Relaxed surfaces of CoNi (Fd-3m)

Miller indices refer to the conventional cell with roughly a = 7.0 Å. A slab's termination, or an adsorbate's site, needn't be the most stable one. Unless it was free, the lattice is the bulk crystal's, which may come from another functional.

A (111) slab (12 Co and 12 Ni atoms, net moment 30.7 μB), relaxed in r2SCAN with the first 8 atoms held:
24
Lattice="4.9319 0 0 -2.4659 4.2711 0 0 0 24.0872" pbc="T T F"
Co 1.233 0.712 11.037
Ni 3.699 0.712 11.037
Co 0 2.847 11.037
Co 2.466 2.847 11.037
Ni 0 0 13.05
Ni 2.466 0 13.05
Ni -1.233 2.136 13.05
Co 1.233 2.136 13.05
Co 2.472 0.004 7.058
Co 4.926 0.004 7.058
Ni 1.233 2.136 7.059
Co 3.699 2.128 7.058
Ni 0.004 1.426 9.022
Ni 2.462 1.426 9.022
Co -1.233 3.559 8.997
Ni 1.233 3.555 9.022
Ni -1.233 3.559 15.049
Co 0.009 1.429 15.081
Co 2.457 1.429 15.081
Co 1.233 3.549 15.081
Co 3.699 0.712 16.997
Ni 1.233 0.715 17.06
Ni 0.003 2.846 17.06
Ni 2.463 2.846 17.06

A (331) slab (28 Co and 28 Ni atoms, net moment 73 μB), relaxed in r2SCAN with the first 24 atoms held:
56
Lattice="4.9319 0 0 2.4659 10.7488 0 0 0 24.4207" pbc="T T F"
Ni 2.466 0.566 10.21
Ni 4.932 0.566 10.21
Co 3.699 5.94 10.21
Ni 6.165 5.94 10.21
Co 1.233 2.546 11.01
Ni 3.699 2.546 11.01
Co 2.466 7.92 11.01
Co 4.932 7.92 11.01
Ni 2.466 4.526 11.81
Ni 4.932 4.526 11.81
Ni 3.699 9.9 11.81
Co 6.165 9.9 11.81
Co 2.466 1.131 12.61
Co 4.932 1.131 12.61
Co 3.699 6.506 12.61
Ni 6.165 6.506 12.61
Co 1.233 3.111 13.41
Ni 3.699 3.111 13.41
Ni 2.466 8.486 13.41
Ni 4.932 8.486 13.41
Co 2.466 5.092 14.211
Co 4.932 5.092 14.211
Ni 3.699 10.466 14.211
Co 6.165 10.466 14.211
Ni 2.457 3.405 7.089
Ni 4.941 3.405 7.089
Ni 3.699 8.798 7.12
Co 6.165 8.858 7.163
Ni 1.233 5.351 7.8
Co 0.019 0.02 7.856
Co 2.447 0.02 7.856
Co 3.699 5.327 7.882
Co 1.233 1.995 8.571
Ni 3.699 1.979 8.571
Ni 2.464 7.314 8.558
Ni 4.934 7.314 8.558
Co 2.459 3.958 9.402
Co 4.939 3.958 9.402
Ni 3.699 9.303 9.405
Co 6.165 9.319 9.409
Ni 2.467 1.704 15.008
Ni 4.93 1.704 15.008
Co 3.699 7.054 15.023
Ni 6.165 7.075 14.992
Co 1.233 3.726 15.833
Ni 3.699 3.727 15.846
Co 2.464 9.085 15.846
Co 4.934 9.085 15.846
Ni 1.233 0.271 16.59
Co 3.699 0.251 16.608
Ni 2.461 5.663 16.613
Ni 4.937 5.663 16.613
Co 2.468 2.247 17.277
Co 4.93 2.247 17.277
Ni 6.165 7.631 17.291
Co 3.699 7.666 17.268

A (110) slab (20 Co and 20 Ni atoms, net moment 52.1 μB), relaxed in r2SCAN with the first 16 atoms held:
40
Lattice="4.9319 0 0 0 6.9747 0 0 0 25.1167" pbc="T T F"
Ni 0 0 10.709
Ni 2.466 0 10.709
Co 0 3.487 10.709
Co 2.466 3.487 10.709
Co 1.233 1.744 11.942
Ni 3.699 1.744 11.942
Ni 1.233 5.231 11.942
Co 3.699 5.231 11.942
Co 0 0 13.175
Co 2.466 0 13.175
Ni 0 3.487 13.175
Ni 2.466 3.487 13.175
Co 1.233 1.744 14.408
Ni 3.699 1.744 14.408
Ni 1.233 5.231 14.408
Co 3.699 5.231 14.408
Co 1.233 1.686 7.15
Ni 3.699 1.721 7.113
Ni 1.233 5.254 7.113
Co 3.699 5.289 7.15
Co 0 0 8.219
Co 2.466 0 8.219
Ni 0 3.487 8.183
Ni 2.466 3.487 8.183
Co 1.233 1.766 9.488
Ni 3.699 1.756 9.494
Ni 1.233 5.218 9.494
Co 3.699 5.209 9.488
Ni 0 0 15.635
Ni 2.466 0 15.635
Co 0 3.487 15.635
Co 2.466 3.487 15.635
Co 1.233 1.768 16.911
Ni 3.699 1.773 16.928
Ni 1.233 5.202 16.928
Co 3.699 5.207 16.911
Co 0 0 17.981
Co 2.466 0 17.981
Ni 0 3.487 18.038
Ni 2.466 3.487 18.038

A (100) slab (12 Co and 12 Ni atoms, net moment 31.5 μB), relaxed in r2SCAN:
24
Lattice="4.9319 0 0 0 4.9319 0 0 0 22.7384" pbc="T T F"
Co 3.699 1.218 7.029
Co 3.699 3.714 7.029
Ni 1.233 1.23 7.065
Ni 1.233 3.702 7.065
Co 0.003 0 8.726
Co 2.463 0 8.726
Ni 2.471 2.466 8.735
Ni 4.927 2.466 8.735
Co 1.233 1.228 10.498
Ni 3.699 1.235 10.498
Co 1.233 3.704 10.498
Ni 3.699 3.697 10.498
Ni 0.002 0 12.24
Ni 2.464 0 12.24
Co 2.471 2.466 12.24
Co 4.927 2.466 12.24
Ni 1.233 1.228 14.004
Co 3.699 1.236 14.012
Ni 1.233 3.704 14.004
Co 3.699 3.696 14.012
Co 2.481 0 15.709
Co 4.917 0 15.709
Ni 2.469 2.466 15.674
Ni 4.929 2.466 15.674
